Relaxed crystal structures

LiPt2AlO6 (R3), relaxed in r2SCAN+rVV10:
{"group": "R3", "cell": {"a": 5.088, "c": 13.299}, "sites": [["Li", "3a", 0, 0, 0.368], ["Al", "3a", 0, 0, 0.6445], ["Pt", "3a", 0, 0, 0.1588], ["Pt", "3a", 0, 0, 0.8458], ["O", "9b", 0.308, -0.019, 0.2506], ["O", "9b", 0.6967, -0.0189, 0.7482]]}
